Relaxed structures: Fm-3m Na2Te(111) on I-42d CuInS2(101)

6 cells of Na2Te(111) on 4 of CuInS2(101), with [10-1] along [1-3-1]; the film is strained by +2.2% and −1.7% in the plane and +0.0% along its normal. The learned potential PET-MAD placed the film on the substrate, for up to three pairs of terminations. DFT then relaxed up to 6 Å on each side of the interface, with the rest of the substrate held and the rest of the film rigid, and the same atoms of each slab alone.

The interface (40 Cu, 40 In, 60 Na, 80 S and 30 Te atoms), relaxed in r2SCAN+rVV10:
250
Lattice="8.2456 6.1944 0 -5.4971 12.3887 0 0 0 57.6" pbc="T T F"
S 1.465 2.058 6.568
S -1.284 8.253 6.568
S 4.213 8.253 6.568
S 1.465 14.447 6.568
Cu -0.006 0.662 7.205
Cu -2.755 6.857 7.205
Cu 2.743 6.857 7.205
Cu -0.006 13.051 7.205
Cu 0.31 3.42 7.856
Cu -2.439 9.614 7.856
Cu 3.058 9.614 7.856
Cu 0.31 15.809 7.856
S 1.242 5.568 8.035
S 6.739 5.568 8.035
S -1.507 11.762 8.035
S 3.99 11.762 8.035
In -0.104 7.635 8.616
In 5.393 7.635 8.616
In -2.853 13.829 8.616
In 2.645 13.829 8.616
S -1.273 3.237 9.4
S 4.224 3.237 9.4
S -4.022 9.432 9.4
S 1.475 9.432 9.4
In 2.75 5.154 9.984
In 0.001 11.348 9.984
In 5.498 11.348 9.984
In 2.75 17.543 9.984
S -1.354 7.053 10.723
S 4.143 7.053 10.723
S -4.103 13.248 10.723
S 1.394 13.248 10.723
Cu 0.013 2.629 11.206
Cu -2.736 8.823 11.206
Cu 2.761 8.823 11.206
Cu 0.013 15.018 11.206
S 1.215 4.486 11.818
S -1.534 10.68 11.818
S 3.963 10.68 11.818
S 1.215 16.874 11.818
Cu 0 6.339 12.434
Cu 5.497 6.339 12.434
Cu -2.749 12.533 12.434
Cu 2.748 12.533 12.434
S 1.374 8.122 12.906
S 6.871 8.122 12.906
S -1.374 14.316 12.906
S 4.123 14.316 12.906
In 2.748 3.852 13.665
In 0 10.046 13.665
In 5.497 10.046 13.665
In 2.748 16.24 13.665
S -1.215 5.705 14.281
S 4.282 5.705 14.281
S -3.963 11.899 14.281
S 1.534 11.899 14.281
In 0 1.364 14.897
In -2.748 7.559 14.897
In 2.748 7.559 14.897
In 0 13.753 14.897
S 1.374 3.289 15.655
S -1.374 9.483 15.655
S 4.123 9.483 15.655
S 1.374 15.677 15.655
Cu 0 5.071 16.128
Cu 5.497 5.071 16.128
Cu -2.749 11.266 16.128
Cu 2.748 11.266 16.128
S 1.215 6.925 16.744
S 6.712 6.925 16.744
S -1.534 13.119 16.744
S 3.963 13.119 16.744
Cu 2.748 2.584 17.36
Cu 0 8.778 17.36
Cu 5.497 8.778 17.36
Cu 2.748 14.973 17.36
S -1.374 4.367 17.833
S 4.123 4.367 17.833
S -4.123 10.561 17.833
S 1.374 10.561 17.833
In 0 0.097 18.591
In -2.748 6.291 18.591
In 2.748 6.291 18.591
In 0 12.485 18.591
S 1.534 1.95 19.207
S -1.215 8.144 19.207
S 4.282 8.144 19.207
S 1.534 14.339 19.207
In 0 3.803 19.823
In -2.748 9.998 19.823
In 2.748 9.998 19.823
In 0 16.192 19.823
S 1.374 5.728 20.582
S 6.871 5.728 20.582
S -1.374 11.922 20.582
S 4.123 11.922 20.582
Cu 0 7.51 21.055
Cu 5.497 7.51 21.055
Cu -2.749 13.705 21.055
Cu 2.748 13.705 21.055
S 3.963 3.17 21.67
S 1.215 9.364 21.67
S 6.712 9.364 21.67
S 3.963 15.558 21.67
Cu 2.748 5.023 22.286
Cu 0 11.217 22.286
Cu 5.497 11.217 22.286
Cu 2.748 17.412 22.286
S -1.374 6.806 22.759
S 4.123 6.806 22.759
S -4.123 13 22.759
S 1.374 13 22.759
In 0 2.536 23.518
In -2.748 8.73 23.518
In 2.749 8.73 23.518
In 0 14.924 23.518
S 1.534 4.389 24.134
S -1.215 10.584 24.134
S 4.282 10.584 24.134
S 1.534 16.778 24.134
In 0 6.243 24.749
In 5.497 6.243 24.749
In -2.749 12.437 24.749
In 2.748 12.437 24.749
S 1.394 8.159 25.529
S 6.828 8.174 25.497
S -1.344 14.352 25.531
S 4.057 14.396 25.473
Cu 2.769 3.771 26.005
Cu 5.447 9.932 26.029
Cu 0.036 9.983 26.015
Cu 2.672 16.161 26.086
S -1.547 5.6 26.57
S 3.975 5.639 26.596
S 1.252 11.838 26.618
S -4.338 11.861 26.562
Cu -2.869 7.367 27.126
Cu -0.224 1.176 27.311
Cu 2.736 7.502 27.343
Cu 0.025 13.708 27.303
S 1.171 3.032 27.501
S -1.594 9.259 27.493
S 4.134 9.286 27.8
S 1.457 15.393 27.896
In 5.601 5.055 28.427
In -2.798 11.24 28.416
In -0.041 5.016 28.461
In 2.844 11.305 28.498
In 0.447 8.948 28.732
In 3.175 2.679 28.781
S -1.18 12.977 29.147
S 4.433 13.052 29.123
S 1.51 6.825 29.185
S 6.916 6.918 29.262
In 5.389 8.783 29.948
In 2.98 14.896 29.963
S 3.998 4.415 30.191
S 1.215 10.673 30.228
S -4.322 10.918 30.227
S -1.081 4.221 30.482
Na 5.431 12.147 31.744
Na -0.191 13.543 31.923
Na 5.807 5.934 32.026
Na 0.983 8.472 32.128
Na 1.268 3.514 32.304
Te 4.131 8.754 32.495
Na -3.602 10.754 32.741
Te 2.959 14.129 32.727
Te 0.118 0.685 33.572
Te -0.234 5.995 33.615
Te -0.735 10.91 33.559
Te 4.229 3.626 33.657
Na 2.195 11.343 34.002
Na 6.751 9.361 34.31
Na 2.726 6.125 34.398
Na 1.586 16.539 34.52
Na -1.798 8.301 34.588
Na -2.466 13.405 34.584
Na 0.157 0.688 36.597
Na -0.266 5.819 36.627
Na -0.729 11.033 36.6
Na 4.268 3.732 36.663
Na 3.844 8.92 36.844
Na 3.35 14.093 36.776
Te 2.624 6.197 37.669
Te -1.957 8.261 37.669
Te 6.747 9.294 37.669
Te 2.166 11.359 37.669
Te -2.415 13.424 37.669
Te 1.708 16.521 37.669
Na 1.412 3.459 38.71
Na 5.535 6.556 38.71
Na 0.954 8.621 38.71
Na -3.627 10.685 38.71
Na 5.077 11.718 38.71
Na 0.496 13.783 38.71
Na 2.614 6.18 40.796
Na -1.967 8.245 40.796
Na 6.737 9.277 40.796
Na 2.156 11.342 40.796
Na -2.425 13.407 40.796
Na 1.698 16.504 40.796
Te 1.403 3.444 41.838
Te 5.526 6.541 41.838
Te 0.945 8.606 41.838
Te -3.636 10.67 41.838
Te 5.067 11.703 41.838
Te 0.487 13.768 41.838
Na 0.191 0.706 42.879
Na 4.314 3.803 42.879
Na -0.267 5.868 42.879
Na 3.856 8.965 42.879
Na -0.725 11.03 42.879
Na 3.397 14.127 42.879
Na 1.392 3.427 44.965
Na 5.515 6.524 44.965
Na 0.934 8.589 44.965
Na -3.647 10.653 44.965
Na 5.057 11.686 44.965
Na 0.476 13.751 44.965
Te 0.181 0.691 46.006
Te 4.304 3.788 46.006
Te -0.277 5.853 46.006
Te 3.846 8.95 46.006
Te -0.735 11.015 46.006
Te 3.388 14.112 46.006
Na 2.632 6.212 47.051
Na -1.948 8.277 47.051
Na 6.755 9.309 47.051
Na 2.174 11.374 47.051
Na -2.407 13.439 47.051
Na 1.716 16.536 47.051
Na 0.183 0.684 49.115
Na 4.305 3.781 49.115
Na -0.276 5.846 49.115
Na 3.847 8.943 49.115
Na -0.734 11.008 49.115
Na 3.389 14.105 49.115
Te 2.632 6.201 50.212
Te -1.949 8.265 50.212
Te 6.755 9.298 50.212
Te 2.174 11.363 50.212
Te -2.407 13.427 50.212
Te 1.716 16.524 50.212
Na 1.42 3.464 51.075
Na 5.543 6.561 51.075
Na 0.962 8.626 51.075
Na -3.619 10.691 51.075
Na 5.084 11.723 51.075
Na 0.503 13.788 51.075

The strained slab of Fm-3m Na2Te(111) alone (60 Na and 30 Te atoms), relaxed in r2SCAN+rVV10:
90
Lattice="8.2456 6.1944 0 -5.4971 12.3887 0 0 0 32" pbc="T T F"
Na 1.385 3.421 6.778
Na 5.505 6.512 6.773
Na 0.921 8.579 6.784
Na -3.656 10.653 6.774
Na 5.05 11.674 6.781
Na 0.471 13.745 6.777
Te 0.175 0.685 7.625
Te 4.301 3.778 7.625
Te -0.28 5.844 7.629
Te 3.841 8.934 7.629
Te -0.741 11.008 7.627
Te 3.385 14.102 7.626
Na 2.631 6.203 8.711
Na -1.95 8.262 8.709
Na 6.756 9.291 8.712
Na 2.172 11.364 8.713
Na -2.41 13.427 8.708
Na 1.715 16.523 8.712
Na 0.168 0.667 10.778
Na 4.286 3.766 10.773
Na -0.296 5.825 10.778
Na 3.828 8.93 10.769
Na -0.751 10.991 10.775
Na 3.373 14.09 10.768
Te 2.624 6.196 11.821
Te -1.957 8.261 11.821
Te 6.747 9.293 11.821
Te 2.166 11.358 11.821
Te -2.415 13.423 11.821
Te 1.708 16.52 11.821
Na 1.412 3.458 12.862
Na 5.535 6.555 12.862
Na 0.954 8.62 12.862
Na -3.627 10.685 12.862
Na 5.077 11.717 12.862
Na 0.496 13.782 12.862
Na 2.614 6.179 14.948
Na -1.967 8.244 14.948
Na 6.737 9.276 14.948
Na 2.156 11.341 14.948
Na -2.425 13.406 14.948
Na 1.698 16.503 14.948
Te 1.403 3.443 15.989
Te 5.526 6.54 15.989
Te 0.945 8.605 15.989
Te -3.636 10.67 15.989
Te 5.067 11.702 15.989
Te 0.487 13.767 15.989
Na 0.191 0.705 17.03
Na 4.314 3.802 17.03
Na -0.267 5.867 17.03
Na 3.856 8.964 17.03
Na -0.725 11.029 17.03
Na 3.397 14.126 17.03
Na 1.392 3.426 19.116
Na 5.515 6.523 19.116
Na 0.934 8.588 19.116
Na -3.647 10.653 19.116
Na 5.057 11.685 19.116
Na 0.476 13.75 19.116
Te 0.181 0.69 20.158
Te 4.304 3.787 20.158
Te -0.277 5.852 20.158
Te 3.846 8.949 20.158
Te -0.735 11.014 20.158
Te 3.388 14.111 20.158
Na 2.632 6.212 21.203
Na -1.948 8.276 21.203
Na 6.755 9.309 21.203
Na 2.174 11.374 21.203
Na -2.407 13.438 21.203
Na 1.716 16.536 21.203
Na 0.183 0.683 23.267
Na 4.305 3.781 23.267
Na -0.276 5.845 23.267
Na 3.847 8.943 23.267
Na -0.734 11.007 23.267
Na 3.389 14.105 23.267
Te 2.632 6.2 24.364
Te -1.949 8.265 24.364
Te 6.755 9.297 24.364
Te 2.174 11.362 24.364
Te -2.407 13.427 24.364
Te 1.716 16.524 24.364
Na 1.42 3.464 25.227
Na 5.543 6.561 25.227
Na 0.962 8.626 25.227
Na -3.619 10.69 25.227
Na 5.084 11.723 25.227
Na 0.503 13.788 25.227

The interface (40 Cu, 40 In, 60 Na, 80 S and 30 Te atoms), relaxed in r2SCAN+rVV10:
250
Lattice="8.2456 6.1944 0 -5.4971 12.3887 0 0 0 57.6" pbc="T T F"
S 1.353 5.666 6.681
S 6.85 5.666 6.681
S -1.396 11.86 6.681
S 4.101 11.86 6.681
S -1.138 3.288 7.882
S 4.359 3.288 7.882
S -3.886 9.483 7.882
S 1.611 9.483 7.882
In 0.39 7.411 7.966
In 5.887 7.411 7.966
In -2.358 13.606 7.966
In 3.139 13.605 7.966
In 2.766 5.019 8.546
In 0.017 11.214 8.546
In 5.514 11.214 8.546
In 2.766 17.408 8.546
S -1.483 7.021 9.463
S 4.014 7.021 9.463
S -4.232 13.215 9.463
S 1.265 13.215 9.463
Cu -0.103 2.672 9.821
Cu -2.851 8.867 9.821
Cu 2.646 8.867 9.821
Cu -0.103 15.061 9.821
S 1.237 4.461 10.465
S -1.512 10.655 10.465
S 3.985 10.655 10.465
S 1.237 16.85 10.465
Cu 0.018 6.309 11.068
Cu 5.515 6.309 11.068
Cu -2.73 12.504 11.068
Cu 2.767 12.504 11.068
S 1.36 8.117 11.577
S 6.858 8.117 11.577
S -1.388 14.311 11.577
S 4.109 14.311 11.577
In 2.748 3.852 12.325
In 0 10.046 12.325
In 5.497 10.046 12.325
In 2.748 16.24 12.325
S -1.215 5.705 12.941
S 4.282 5.705 12.941
S -3.963 11.899 12.941
S 1.534 11.899 12.941
In 0 1.364 13.557
In -2.748 7.559 13.557
In 2.748 7.559 13.557
In 0 13.753 13.557
S 1.374 3.289 14.316
S -1.374 9.483 14.316
S 4.123 9.483 14.316
S 1.374 15.677 14.316
Cu 0 5.071 14.788
Cu 5.497 5.071 14.788
Cu -2.749 11.266 14.788
Cu 2.748 11.266 14.788
S 1.215 6.925 15.404
S 6.712 6.925 15.404
S -1.534 13.119 15.404
S 3.963 13.119 15.404
Cu 2.748 2.584 16.02
Cu 0 8.778 16.02
Cu 5.497 8.778 16.02
Cu 2.748 14.973 16.02
S -1.374 4.367 16.493
S 4.123 4.367 16.493
S -4.123 10.561 16.493
S 1.374 10.561 16.493
In 0 0.097 17.251
In -2.748 6.291 17.251
In 2.748 6.291 17.251
In 0 12.485 17.251
S 1.534 1.95 17.867
S -1.215 8.144 17.867
S 4.282 8.144 17.867
S 1.534 14.339 17.867
In 0 3.803 18.483
In -2.748 9.998 18.483
In 2.748 9.998 18.483
In 0 16.192 18.483
S 1.374 5.728 19.242
S 6.871 5.728 19.242
S -1.374 11.922 19.242
S 4.123 11.922 19.242
Cu 0 7.51 19.715
Cu 5.497 7.51 19.715
Cu -2.749 13.705 19.715
Cu 2.748 13.705 19.715
S 3.963 3.17 20.33
S 1.215 9.364 20.33
S 6.712 9.364 20.33
S 3.963 15.558 20.33
Cu 2.748 5.023 20.946
Cu 0 11.217 20.946
Cu 5.497 11.217 20.946
Cu 2.748 17.412 20.946
S -1.374 6.806 21.419
S 4.123 6.806 21.419
S -4.123 13 21.419
S 1.374 13 21.419
In 0 2.536 22.178
In -2.748 8.73 22.178
In 2.749 8.73 22.178
In 0 14.924 22.178
S 1.534 4.389 22.794
S -1.215 10.584 22.794
S 4.282 10.584 22.794
S 1.534 16.778 22.794
In 0 6.243 23.409
In 5.497 6.243 23.409
In -2.749 12.437 23.409
In 2.748 12.437 23.409
S 1.374 8.167 24.168
S 6.871 8.167 24.168
S -1.374 14.361 24.168
S 4.123 14.361 24.168
Cu 2.748 3.755 24.641
Cu 0 9.95 24.641
Cu 5.497 9.95 24.641
Cu 2.748 16.144 24.641
S -1.534 5.609 25.257
S 3.963 5.609 25.257
S -4.282 11.803 25.257
S 1.215 11.803 25.257
Cu -2.744 7.461 25.85
Cu 0.053 13.686 25.827
Cu -0.013 1.261 25.887
Cu 2.756 7.485 25.9
S 1.321 3.09 26.296
S -1.367 9.229 26.328
S 1.397 15.464 26.326
S 4.164 9.245 26.393
In 5.528 5.003 27.083
In -2.725 11.143 27.07
In 2.713 11.107 27.13
In -0.072 4.953 27.16
S -1.256 13.071 27.603
S 1.412 6.871 27.687
S 6.931 6.933 27.712
S 4.332 12.925 27.686
In 2.645 2.47 28.28
In 2.868 14.85 28.253
In -0.183 8.67 28.456
In 5.396 8.763 28.545
Cu -5.118 12.625 29.007
Cu 0.368 12.681 29.022
S 4.025 4.453 29.063
S -4.105 10.64 29.07
S 1.262 10.612 29.129
Cu 2.996 6.471 29.17
S -1.247 4.414 29.331
Cu -2.368 6.372 29.276
Cu 0.07 15.543 29.772
S 1.459 1.735 30.221
S 1.578 14.115 30.195
S 3.9 8.094 30.33
S -1.616 8.172 30.357
Cu 0.355 3.638 30.766
Cu 2.066 9.321 30.795
Cu -2.907 9.921 30.887
Na -0.318 6.484 32.088
Na -0.458 11.656 32.107
Na 4.385 4.394 32.301
Na 0.107 0.9 32.353
Na 3.3 14.364 32.366
Na 4.297 9.441 32.635
Te 1.348 4.074 33.133
Te -3.48 10.972 33.131
Te 1.172 9.187 33.195
Te 5.164 12.187 33.452
Te 5.687 6.921 33.607
Te 0.407 14.268 33.571
Na -1.806 8.666 34.314
Na -2.461 13.891 34.303
Na 2.705 6.703 34.362
Na 2.235 11.882 34.449
Na -1.385 3.567 34.469
Na 1.763 16.853 34.466
Na 1.493 3.943 36.481
Na 1.067 9.1 36.485
Na -3.514 11.105 36.468
Na 5.165 12.179 36.513
Na 5.637 7 36.6
Na 0.553 14.233 36.583
Te -1.413 3.548 37.552
Te 2.71 6.645 37.552
Te -1.871 8.71 37.552
Te 2.252 11.807 37.552
Te -2.329 13.872 37.552
Te 1.794 16.969 37.552
Na 0.258 1.124 38.593
Na 4.38 4.221 38.593
Na -0.201 6.286 38.593
Na 3.922 9.383 38.593
Na -0.659 11.448 38.593
Na 3.464 14.545 38.593
Na -1.402 3.565 40.679
Na 2.721 6.662 40.679
Na -1.86 8.727 40.679
Na 2.263 11.824 40.679
Na -2.318 13.889 40.679
Na 1.804 16.986 40.679
Te 0.267 1.139 41.721
Te 4.39 4.236 41.721
Te -0.191 6.301 41.721
Te 3.932 9.398 41.721
Te -0.649 11.463 41.721
Te 3.474 14.56 41.721
Na 1.479 3.877 42.762
Na 5.602 6.974 42.762
Na 1.021 9.039 42.762
Na -3.56 11.104 42.762
Na 5.144 12.136 42.762
Na 0.563 14.201 42.762
Na 0.277 1.156 44.848
Na 4.4 4.253 44.848
Na -0.181 6.318 44.848
Na 3.942 9.415 44.848
Na -0.639 11.48 44.848
Na 3.484 14.577 44.848
Te 1.489 3.892 45.889
Te 5.612 6.989 45.889
Te 1.031 9.054 45.889
Te -3.55 11.119 45.889
Te 5.153 12.151 45.889
Te 0.573 14.216 45.889
Na -1.421 3.532 46.935
Na 2.702 6.629 46.935
Na -1.879 8.694 46.935
Na 2.244 11.791 46.935
Na -2.337 13.856 46.935
Na 1.786 16.953 46.935
Na 1.487 3.899 48.998
Na 5.61 6.996 48.998
Na 1.029 9.06 48.998
Na -3.552 11.125 48.998
Na 5.152 12.158 48.998
Na 0.571 14.223 48.998
Te -1.42 3.544 50.096
Te 2.703 6.641 50.096
Te -1.878 8.706 50.096
Te 2.245 11.803 50.096
Te -2.336 13.868 50.096
Te 1.787 16.965 50.096
Na 0.25 1.118 50.958
Na 4.373 4.215 50.958
Na -0.208 6.28 50.958
Na 3.915 9.378 50.958
Na -0.666 11.442 50.958
Na 3.457 14.54 50.958
